Relaxed crystal structures

TaON (P21/c), relaxed in PBE:
{"group": "P2_1/c", "cell": {"a": 5.004, "b": 5.062, "c": 5.222, "beta": 99.72}, "sites": [["Ta", "4e", 0.2063, 0.0459, 0.2838], ["O", "4e", 0.4378, 0.1749, 0.6524], ["N", "4e", 0.0564, 0.7441, 0.5211]]}

Ta2O5 (C2/c), relaxed in PBE:
{"group": "C2/c", "cell": {"a": 12.927, "b": 4.926, "c": 5.593, "beta": 103.11}, "sites": [["Ta", "8f", 0.141, 0.2466, 0.2688], ["O", "4e", 0, 0.11, 0.25], ["O", "8f", 0.388, 0.0502, 0.016], ["O", "8f", 0.2954, 0.4318, 0.3723]]}

HfTa2O7 (Ima2), relaxed in PBE:
{"group": "Ima2", "cell": {"a": 17.927, "b": 4.897, "c": 5.736}, "sites": [["Hf", "4a", 0, 0, 0.5], ["Ta", "8c", 0.1507, 0.0043, 0.164], ["O", "4b", 0.25, 0.8522, 0.1924], ["O", "8c", 0.1744, 0.2655, 0.4206], ["O", "8c", 0.0475, 0.2047, 0.2043], ["O", "8c", 0.1016, 0.7799, 0.4616]]}

HfTa2O7 (C2/c), relaxed in PBE:
{"group": "C2/c", "cell": {"a": 17.881, "b": 4.944, "c": 5.69, "beta": 87.98}, "sites": [["Hf", "4d", 0.25, 0.25, 0.5], ["Ta", "8f", 0.099, 0.2513, 0.1821], ["O", "4e", 0, 0.1098, 0.25], ["O", "8f", 0.078, 0.5432, 0.4228], ["O", "8f", 0.2069, 0.4199, 0.198], ["O", "8f", 0.1444, 0.0554, 0.5008]]}

Hf7O8N4 (P-1), relaxed in PBE:
{"group": "P-1", "cell": {"a": 6.354, "b": 6.212, "c": 6.24, "alpha": 99.18, "beta": 99.84, "gamma": 99.96}, "sites": [["Hf", "1a", 0, 0, 0], ["Hf", "2i", 0.1385, 0.3245, 0.604], ["Hf", "2i", 0.6095, 0.1384, 0.333], ["Hf", "2i", 0.3316, 0.6142, 0.1579], ["O", "2i", 0.3155, 0.9374, 0.0928], ["O", "2i", 0.1109, 0.3207, 0.9449], ["O", "2i", 0.9454, 0.0951, 0.319], ["O", "2i", 0.4264, 0.5872, 0.8275], ["N", "2i", 0.8198, 0.4169, 0.5792], ["N", "2i", 0.5859, 0.8198, 0.423]]}

Hf7O11N2 (P1), relaxed in PBE:
{"group": "P1", "cell": {"a": 6.309, "b": 6.22, "c": 6.298, "alpha": 99.79, "beta": 100.31, "gamma": 100.19}, "sites": [["Hf", "1a", 0.985, 0.985, 0.985], ["Hf", "1a", 0.1626, 0.2975, 0.6095], ["Hf", "1a", 0.6162, 0.1488, 0.2988], ["Hf", "1a", 0.2911, 0.6141, 0.1496], ["Hf", "1a", 0.891, 0.6858, 0.4395], ["Hf", "1a", 0.4443, 0.8657, 0.6657], ["Hf", "1a", 0.6774, 0.4295, 0.8563], ["O", "1a", 0.3055, 0.9482, 0.1082], ["O", "1a", 0.1011, 0.3084, 0.9395], ["O", "1a", 0.9491, 0.0895, 0.3135], ["O", "1a", 0.6767, 0.1039, 0.9513], ["O", "1a", 0.9428, 0.6672, 0.1007], ["O", "1a", 0.1121, 0.9399, 0.6804], ["O", "1a", 0.407, 0.5828, 0.8472], ["O", "1a", 0.8467, 0.3973, 0.5763], ["O", "1a", 0.5879, 0.8333, 0.382], ["O", "1a", 0.7474, 0.7448, 0.7361], ["O", "1a", 0.5814, 0.4411, 0.1919], ["N", "1a", 0.2044, 0.5824, 0.4457], ["N", "1a", 0.4541, 0.1931, 0.5795]]}

Hf7O8N4 (P1), relaxed in PBE:
{"group": "P1", "cell": {"a": 6.324, "b": 6.269, "c": 6.172, "alpha": 99.43, "beta": 99.55, "gamma": 100.11}, "sites": [["Hf", "1a", 0, 0, 0], ["Hf", "1a", 0.1341, 0.3215, 0.5965], ["Hf", "1a", 0.579, 0.132, 0.3101], ["Hf", "1a", 0.321, 0.6039, 0.1495], ["Hf", "1a", 0.8471, 0.6712, 0.38], ["Hf", "1a", 0.365, 0.8654, 0.6964], ["Hf", "1a", 0.662, 0.38, 0.8542], ["N", "1a", 0.3159, 0.9245, 0.0641], ["O", "1a", 0.0859, 0.328, 0.9347], ["O", "1a", 0.9195, 0.0961, 0.3163], ["O", "1a", 0.68, 0.0573, 0.8879], ["O", "1a", 0.8755, 0.6857, 0.047], ["O", "1a", 0.0326, 0.9082, 0.6722], ["O", "1a", 0.4184, 0.5716, 0.81], ["O", "1a", 0.8129, 0.4259, 0.5842], ["O", "1a", 0.5756, 0.8163, 0.4283], ["N", "1a", 0.5712, 0.4163, 0.1774], ["N", "1a", 0.1644, 0.5845, 0.4204], ["N", "1a", 0.4014, 0.171, 0.5723]]}

Hf6O9N2 (Cm), relaxed in PBE:
{"group": "Cm", "cell": {"a": 6.352, "b": 10.663, "c": 6.272, "beta": 108.74}, "sites": [["Hf", "2a", 0, 0, 0], ["Hf", "2a", 0.4753, 0, 0.4649], ["Hf", "4b", 0.0207, 0.1875, 0.469], ["Hf", "4b", 0.0259, 0.3278, 0.9715], ["O", "2a", 0.1091, 0, 0.3615], ["O", "2a", 0.391, 0, 0.1024], ["O", "2a", 0.6623, 0, 0.8297], ["O", "4b", 0.0748, 0.1416, 0.809], ["O", "4b", 0.1758, 0.3567, 0.4172], ["O", "4b", 0.3764, 0.1615, 0.6073], ["N", "4b", 0.3716, 0.3075, 0.111]]}

Hf7O8N4 (P1), relaxed in PBE:
{"group": "P1", "cell": {"a": 6.197, "b": 6.255, "c": 6.239, "alpha": 99.4, "beta": 99.07, "gamma": 99.04}, "sites": [["Hf", "1a", 0.005, 0.005, 0.005], ["Hf", "1a", 0.1142, 0.3054, 0.5902], ["Hf", "1a", 0.5868, 0.1324, 0.3017], ["Hf", "1a", 0.3043, 0.5871, 0.1216], ["Hf", "1a", 0.8396, 0.6977, 0.3727], ["Hf", "1a", 0.3763, 0.8547, 0.7041], ["Hf", "1a", 0.6988, 0.3802, 0.8628], ["N", "1a", 0.3248, 0.9179, 0.0642], ["N", "1a", 0.0605, 0.3227, 0.918], ["N", "1a", 0.9133, 0.0657, 0.3228], ["O", "1a", 0.6748, 0.0477, 0.881], ["O", "1a", 0.8869, 0.6803, 0.046], ["O", "1a", 0.0458, 0.8852, 0.6747], ["O", "1a", 0.417, 0.5615, 0.793], ["O", "1a", 0.8023, 0.4314, 0.5683], ["O", "1a", 0.5562, 0.8071, 0.4344], ["N", "1a", 0.5702, 0.417, 0.1669], ["O", "1a", 0.1565, 0.5672, 0.4058], ["O", "1a", 0.4056, 0.1678, 0.5712]]}

LuTaO4 (C2/c), relaxed in PBE:
{"group": "I2/a", "cell": {"a": 5.063, "b": 10.965, "c": 5.286, "beta": 95.3}, "sites": [["Lu", "4e", 0.25, 0.6314, 0], ["Ta", "4e", 0.25, 0.1029, 0], ["O", "8f", 0.0302, 0.0322, 0.2469], ["O", "8f", 0.5007, 0.2101, 0.1602]]}

Hf7O11N2 (C2/m), relaxed in PBE:
{"group": "C2/m", "cell": {"a": 10.808, "b": 4.038, "c": 13.152, "beta": 97.89}, "sites": [["Hf", "2a", 0, 0, 0], ["Hf", "4i", 0.6932, 0, 0.1615], ["Hf", "4i", 0.9906, 0, 0.2462], ["Hf", "4i", 0.8514, 0, 0.4569], ["O", "2b", 0, 0.5, 0], ["N", "4i", 0.1326, 0, 0.1403], ["O", "4i", 0.8648, 0, 0.1078], ["O", "4i", 0.5383, 0, 0.2487], ["O", "4i", 0.8091, 0, 0.2954], ["O", "4i", 0.0279, 0, 0.4073], ["O", "4i", 0.3095, 0, 0.4652]]}

Hf6O9N2 (P1), relaxed in PBE:
{"group": "P1", "cell": {"a": 8.296, "b": 5.193, "c": 5.251, "alpha": 87.42, "beta": 98.61, "gamma": 73.36}, "sites": [["Hf", "1a", 0.184, 0.948, 0.191], ["Hf", "1a", 0.2479, 0.4139, 0.6516], ["Hf", "1a", 0.5627, 0.8392, 0.6353], ["Hf", "1a", 0.5335, 0.3802, 0.1838], ["Hf", "1a", 0.9115, 0.1285, 0.6316], ["Hf", "1a", 0.8421, 0.6829, 0.23], ["O", "1a", 0.0299, 0.3095, 0.3607], ["O", "1a", 0.1239, 0.2177, 0.8643], ["O", "1a", 1.0688, 0.7898, 0.4794], ["O", "1a", 0.9328, 0.9145, -0.0202], ["O", "1a", 0.3983, 0.6346, 0.4519], ["O", "1a", 0.2889, 0.6366, 0.9694], ["O", "1a", 0.354, 0.1433, 0.3806], ["O", "1a", 0.483, 0.1671, 0.8637], ["O", "1a", 0.7373, 0.4962, 0.5147], ["N", "1a", 0.655, 0.5981, -0.0105], ["N", "1a", 0.7088, 1.0124, 0.4155]]}
